Relaxed surfaces of Ba3MnTa2O9 (P-3m1)

Miller indices refer to the conventional cell with roughly a = 5.8 Å, c = 7.2 Å. A slab's termination, or an adsorbate's site, needn't be the most stable one. Unless it was free, the lattice is the bulk crystal's, which may come from another functional.

A (0001) slab (12 Ba, 4 Mn, 36 O and 8 Ta atoms), relaxed in r2SCAN:
60
Lattice="5.8208 0 0 0 10.082 0 0 0 30.1335" pbc="T T F"
Mn 2.91 5.023 8.374
Ba 2.91 1.489 9.091
O 1.389 4.185 9.104
O 4.432 4.185 9.104
O 0 1.752 9.235
O 2.91 6.759 9.152
Ba 0 6.914 9.197
O 1.512 9.189 9.276
O 4.309 9.189 9.276
Ta 0 3.317 10.178
Ta 2.91 8.419 10.215
Ba 0 0.004 11.397
O 1.476 2.555 11.431
O 4.345 2.555 11.431
O 2.91 0.008 11.483
O 0 5.069 11.465
O 1.452 7.51 11.503
O 4.369 7.51 11.503
Ba 2.91 5.045 11.639
Ta 2.91 1.686 12.712
Ta 0 6.708 12.732
O 1.51 0.903 13.754
O 4.311 0.903 13.754
O 2.91 3.293 13.778
O 1.388 5.893 13.816
O 4.433 5.893 13.816
O 0 8.327 13.782
Ba 0 3.361 13.897
Ba 2.91 8.4 13.898
Mn 0 10.077 15.017
Mn 2.91 5.046 15.117
Ba 2.91 1.68 16.237
Ba 0 6.723 16.236
O 1.522 9.23 16.317
O 4.298 9.23 16.317
O 0 1.749 16.355
O 1.4 4.138 16.379
O 4.421 4.138 16.379
O 2.91 6.797 16.352
Ta 0 3.356 17.422
Ta 2.91 8.416 17.402
Ba 0 10.078 18.495
O 0 5.034 18.65
O 1.459 7.614 18.631
O 4.362 7.614 18.631
O 1.435 2.486 18.702
O 4.386 2.486 18.702
Ba 2.91 5.037 18.736
O 2.91 10.054 18.669
Ta 0 6.704 19.919
Ta 2.91 1.724 19.956
O 2.91 3.29 20.899
O 1.399 5.934 20.857
O 4.422 5.934 20.857
Ba 2.91 8.209 20.937
O 1.522 0.856 21.029
O 4.299 0.856 21.029
Ba 0 3.551 21.042
O 0 8.363 20.983
Mn 0 0.018 21.759

A (0001) slab with CO added as an adsorbate (12 Ba, 1 C, 4 Mn, 37 O and 8 Ta atoms), relaxed in r2SCAN with the first 49 atoms held:
62
Lattice="5.8208 0 0 0 10.082 0 0 0 30.1335" pbc="T T F"
Mn 2.91 5.023 7.124
Ba 2.91 1.489 7.841
O 1.389 4.185 7.854
O 4.432 4.185 7.854
O 2.91 6.759 7.902
Ba 0 6.914 7.947
O 0 1.752 7.985
O 1.512 9.189 8.026
O 4.309 9.189 8.026
Ta 0 3.317 8.928
Ta 2.91 8.419 8.965
Ba 0 0.004 10.147
O 2.91 0.008 10.233
O 1.476 2.555 10.181
O 4.345 2.555 10.181
O 0 5.069 10.215
O 1.452 7.51 10.253
O 4.369 7.51 10.253
Ba 2.91 5.045 10.389
Ta 2.91 1.686 11.462
Ta 0 6.708 11.482
O 1.51 0.903 12.504
O 4.311 0.903 12.504
O 2.91 3.293 12.528
O 0 8.327 12.532
Ba 0 3.361 12.647
O 1.388 5.893 12.566
O 4.433 5.893 12.566
Ba 2.91 8.4 12.648
Mn 0 10.077 13.767
Mn 2.91 5.046 13.867
Ba 2.91 1.68 14.987
Ba 0 6.723 14.986
O 0 1.749 15.105
O 1.4 4.138 15.129
O 4.421 4.138 15.129
O 2.91 6.797 15.102
O 1.522 9.23 15.067
O 4.298 9.23 15.067
Ta 0 3.356 16.172
Ta 2.91 8.416 16.152
Ba 0 10.078 17.245
O 0 5.034 17.4
O 1.459 7.614 17.381
O 4.362 7.614 17.381
O 2.91 10.054 17.419
O 1.435 2.486 17.452
O 4.386 2.486 17.452
Ba 2.91 5.037 17.486
Ta 2.91 1.698 18.7
Ta 0 6.719 18.667
O 1.396 5.947 19.609
O 4.425 5.948 19.609
O 1.48 0.812 19.722
O 4.341 0.811 19.721
O 2.911 3.247 19.673
Ba 2.91 8.22 19.7
O 0.001 8.411 19.691
Ba 5.82 3.551 19.793
Mn 0 0.004 20.596
C 5.814 0.019 22.605
O 5.811 0.065 23.745

A (0001) slab (12 Ba, 4 Mn, 36 O and 8 Ta atoms), relaxed in HSE06+D4 with the first 49 atoms held:
60
Lattice="5.8208 0 0 0 10.082 0 0 0 30.1335" pbc="T T F"
Mn 2.91 5.023 7.124
Ba 2.91 1.489 7.841
O 1.389 4.185 7.854
O 4.432 4.185 7.854
O 2.91 6.759 7.902
Ba 0 6.914 7.947
O 0 1.752 7.985
O 1.512 9.189 8.026
O 4.309 9.189 8.026
Ta 0 3.317 8.928
Ta 2.91 8.419 8.965
Ba 0 0.004 10.147
O 2.91 0.008 10.233
O 1.476 2.555 10.181
O 4.345 2.555 10.181
O 0 5.069 10.215
O 1.452 7.51 10.253
O 4.369 7.51 10.253
Ba 2.91 5.045 10.389
Ta 2.91 1.686 11.462
Ta 0 6.708 11.482
O 1.51 0.903 12.504
O 4.311 0.903 12.504
O 2.91 3.293 12.528
O 0 8.327 12.532
Ba 0 3.361 12.647
O 1.388 5.893 12.566
O 4.433 5.893 12.566
Ba 2.91 8.4 12.648
Mn 0 10.077 13.767
Mn 2.91 5.046 13.867
Ba 2.91 1.68 14.987
Ba 0 6.723 14.986
O 0 1.749 15.105
O 1.4 4.138 15.129
O 4.421 4.138 15.129
O 2.91 6.797 15.102
O 1.522 9.23 15.067
O 4.298 9.23 15.067
Ta 0 3.356 16.172
Ta 2.91 8.416 16.152
Ba 0 10.078 17.245
O 0 5.034 17.4
O 1.459 7.614 17.381
O 4.362 7.614 17.381
O 2.91 10.054 17.419
O 1.435 2.486 17.452
O 4.386 2.486 17.452
Ba 2.91 5.037 17.486
Ta 2.91 1.723 18.703
Ta 0 6.707 18.658
O 2.91 3.29 19.63
O 1.396 5.937 19.588
O 4.425 5.937 19.588
Ba 2.91 8.192 19.649
O 0 8.354 19.715
O 1.528 0.861 19.766
O 4.293 0.861 19.766
Ba 0 3.565 19.752
Mn 0 0.015 20.491

A (0001) slab with CO added as an adsorbate (12 Ba, 1 C, 4 Mn, 37 O and 8 Ta atoms), relaxed in HSE06+D4 with the first 49 atoms held:
62
Lattice="5.8208 0 0 0 10.082 0 0 0 30.1335" pbc="T T F"
Mn 2.91 5.023 7.124
Ba 2.91 1.489 7.841
O 1.389 4.185 7.854
O 4.432 4.185 7.854
O 2.91 6.759 7.902
Ba 0 6.914 7.947
O 0 1.752 7.985
O 1.512 9.189 8.026
O 4.309 9.189 8.026
Ta 0 3.317 8.928
Ta 2.91 8.419 8.965
Ba 0 0.004 10.147
O 2.91 0.008 10.233
O 1.476 2.555 10.181
O 4.345 2.555 10.181
O 0 5.069 10.215
O 1.452 7.51 10.253
O 4.369 7.51 10.253
Ba 2.91 5.045 10.389
Ta 2.91 1.686 11.462
Ta 0 6.708 11.482
O 1.51 0.903 12.504
O 4.311 0.903 12.504
O 2.91 3.293 12.528
O 0 8.327 12.532
Ba 0 3.361 12.647
O 1.388 5.893 12.566
O 4.433 5.893 12.566
Ba 2.91 8.4 12.648
Mn 0 10.077 13.767
Mn 2.91 5.046 13.867
Ba 2.91 1.68 14.987
Ba 0 6.723 14.986
O 0 1.749 15.105
O 1.4 4.138 15.129
O 4.421 4.138 15.129
O 2.91 6.797 15.102
O 1.522 9.23 15.067
O 4.298 9.23 15.067
Ta 0 3.356 16.172
Ta 2.91 8.416 16.152
Ba 0 10.078 17.245
O 0 5.034 17.4
O 1.459 7.614 17.381
O 4.362 7.614 17.381
O 2.91 10.054 17.419
O 1.435 2.486 17.452
O 4.386 2.486 17.452
Ba 2.91 5.037 17.486
Ta 2.912 1.701 18.697
Ta 0 6.72 18.657
O 4.427 5.948 19.591
O 1.394 5.951 19.592
Ba 2.91 8.207 19.645
O 1.504 0.815 19.724
O 4.332 0.827 19.717
O 2.906 3.253 19.655
Ba 0 3.561 19.74
O 5.818 8.395 19.68
Mn 0.002 0.005 20.566
C 0.005 0.029 22.642
O 0.017 0.081 23.768
